Relaxed surfaces of Ac4AsSe3 (Pm-3m)

Miller indices refer to the conventional cell with roughly a = 6.3 Å. A slab's termination, or an adsorbate's site, needn't be the most stable one. Unless it was free, the lattice is the bulk crystal's, which may come from another functional.

A (100) slab with Ac2Se2 beyond the crystal's formula (Ac10As2Se8), relaxed in r2SCAN:
20
Lattice="6.3466 0 0 0 6.3466 0 0 0 28.4931" pbc="T T F"
Se 3.173 0 7.747
Se 0 3.173 7.747
Ac 0 0 8.107
Ac 3.173 3.173 8.103
Ac 3.173 0 11.012
Ac 0 3.173 11.012
As 0 0 11.125
Se 3.173 3.173 11.143
Ac 0 0 14.247
Se 3.173 0 14.247
Se 0 3.173 14.247
Ac 3.173 3.173 14.247
As 0 0 17.368
Se 3.173 3.173 17.351
Ac 3.173 0 17.481
Ac 0 3.173 17.481
Ac 0 0 20.386
Ac 3.173 3.173 20.39
Se 3.173 0 20.746
Se 0 3.173 20.746

A (100) slab with Ac12Se10 beyond the crystal's formula (Ac20As2Se16), relaxed in r2SCAN:
38
Lattice="8.9754 0 0 0 8.9754 0 0 0 28.4931" pbc="T T F"
Se 2.242 2.242 7.77
Se 6.734 2.242 7.77
Se 2.242 6.734 7.77
Se 6.734 6.734 7.77
Ac 0 0 8.107
Ac 4.488 0 8.138
Ac 0 4.488 8.138
Ac 4.488 4.488 8.306
Ac 2.23 2.23 11.034
Ac 6.745 2.23 11.034
Ac 2.23 6.745 11.034
Ac 6.745 6.745 11.034
As 0 0 11.121
Se 4.488 0 11.162
Se 0 4.488 11.162
Ac 0 0 14.201
Ac 4.488 0 14.247
Se 2.244 2.244 14.247
Se 6.732 2.244 14.247
Ac 0 4.488 14.247
Se 2.244 6.732 14.247
Se 6.732 6.732 14.247
Ac 4.488 4.488 14.292
Se 4.488 0 17.331
Se 0 4.488 17.331
As 4.488 4.488 17.372
Ac 2.257 2.257 17.459
Ac 6.718 2.257 17.459
Ac 2.257 6.718 17.459
Ac 6.718 6.718 17.459
Ac 0 0 20.187
Ac 4.488 0 20.355
Ac 0 4.488 20.355
Ac 4.488 4.488 20.386
Se 2.246 2.246 20.723
Se 6.73 2.246 20.723
Se 2.246 6.73 20.723
Se 6.73 6.73 20.723

A (100) slab with Ac2Se4 beyond the crystal's formula (Ac18As4Se16), relaxed in r2SCAN:
38
Lattice="8.9754 0 0 0 8.9754 0 0 0 28.4931" pbc="T T F"
Se 2.174 2.314 7.874
Se 6.801 2.314 7.874
Se 2.174 6.662 7.874
Se 6.801 6.662 7.874
Ac 0 0 8.038
Ac 4.488 4.488 8.038
Ac 0 4.488 8.058
As 0 0 11.039
As 4.488 4.488 11.039
Se 4.488 0 11.076
Ac 2.268 2.22 11.072
Ac 6.707 2.22 11.072
Se 0 4.488 11.087
Ac 2.268 6.756 11.072
Ac 6.707 6.756 11.072
Ac 0 0 14.247
Ac 4.488 0 14.247
Se 2.249 2.239 14.247
Se 6.727 2.239 14.247
Ac 0 4.488 14.247
Ac 4.488 4.488 14.247
Se 2.249 6.736 14.247
Se 6.727 6.736 14.247
Se 4.488 0 17.417
Ac 2.268 2.22 17.422
Ac 6.707 2.22 17.422
Se 0 4.488 17.406
Ac 2.268 6.756 17.422
Ac 6.707 6.756 17.422
As 0 0 17.454
As 4.488 4.488 17.454
Ac 0 4.488 20.435
Ac 0 0 20.455
Ac 4.488 4.488 20.455
Se 2.174 2.314 20.62
Se 6.801 2.314 20.62
Se 2.174 6.662 20.62
Se 6.801 6.662 20.62

A (100) slab with Ac10Se8 beyond the crystal's formula (Ac14AsSe11), relaxed in r2SCAN:
26
Lattice="6.3466 0 0 0 6.3466 0 0 0 34.8397" pbc="T T F"
Se 3.173 0 7.792
Se 0 3.173 7.792
Ac 3.173 3.173 8.186
Ac 0 0 8.316
Ac 3.173 0 11.027
Ac 0 3.173 11.027
Se 3.173 3.173 11.201
Se 3.173 0 14.244
Se 0 3.173 14.244
Ac 3.173 3.173 14.24
Ac 0 0 14.321
As 0 0 17.42
Ac 3.173 0 17.42
Ac 0 3.173 17.42
Se 3.173 3.173 17.42
Ac 0 0 20.518
Se 3.173 0 20.596
Se 0 3.173 20.596
Ac 3.173 3.173 20.6
Se 3.173 3.173 23.639
Ac 3.173 0 23.813
Ac 0 3.173 23.813
Ac 0 0 26.524
Ac 3.173 3.173 26.653
Se 3.173 0 27.047
Se 0 3.173 27.047
